Relaxed surfaces of BeTe (P63mc)

Miller indices refer to the conventional cell with roughly a = 4.0 Å, c = 6.5 Å. A slab's termination, or an adsorbate's site, needn't be the most stable one. Unless it was free, the lattice is the bulk crystal's, which may come from another functional.

A (11-20) slab with CO added as an adsorbate (8 Be, 1 C, 1 O and 8 Te atoms), relaxed in RPBE with the first 8 atoms held:
18
Lattice="6.6426 0 0 0 6.9804 0 0 0 20.3052" pbc="T T F"
Te 5.76 2.272 5.748
Te 2.439 4.708 5.748
Be 3.504 2.682 6.391
Be 0.183 4.298 6.391
Be 6.568 1.209 7.819
Be 3.246 5.772 7.819
Te 2.424 1.15 7.904
Te 5.745 5.831 7.904
Te 5.755 2.337 9.896
Te 2.418 4.64 9.899
Be 3.255 2.291 9.976
Be 6.563 4.697 9.967
Be 3.503 6.157 11.412
Be 0.059 1.02 11.75
Te 5.762 5.744 12.029
Te 2.504 1.225 12.066
C 6.208 1.735 13.268
O 5.957 2.125 14.314

A (11-20) slab with CO added as an adsorbate (8 Be, 1 C, 1 O and 8 Te atoms), relaxed in RPBE with the first 8 atoms held:
18
Lattice="6.6426 0 0 0 6.9804 0 0 0 20.3052" pbc="T T F"
Te 5.76 2.272 5.748
Te 2.439 4.708 5.748
Be 3.504 2.682 6.391
Be 0.183 4.298 6.391
Be 6.568 1.209 7.819
Be 3.246 5.772 7.819
Te 2.424 1.15 7.904
Te 5.745 5.831 7.904
Te 5.744 2.34 9.901
Te 2.423 4.64 9.902
Be 3.245 2.282 9.988
Be 6.568 4.698 9.987
Be 0.182 0.809 11.415
Be 3.502 6.171 11.417
Te 2.438 1.218 12.058
Te 5.76 5.762 12.056
O 0.307 0.416 16.428
C 0.988 6.496 16.583

A (11-20) slab (8 Be and 8 Te atoms), relaxed in RPBE with the first 8 atoms held:
16
Lattice="6.6426 0 0 0 6.9804 0 0 0 20.3052" pbc="T T F"
Te 5.76 2.272 5.748
Te 2.439 4.708 5.748
Be 3.504 2.682 6.391
Be 0.183 4.298 6.391
Be 6.568 1.209 7.819
Be 3.246 5.772 7.819
Te 2.424 1.15 7.904
Te 5.745 5.831 7.904
Te 5.744 2.34 9.902
Te 2.423 4.641 9.902
Be 3.246 2.282 9.987
Be 6.567 4.698 9.987
Be 0.183 0.81 11.417
Be 3.502 6.172 11.416
Te 2.438 1.219 12.058
Te 5.759 5.764 12.055
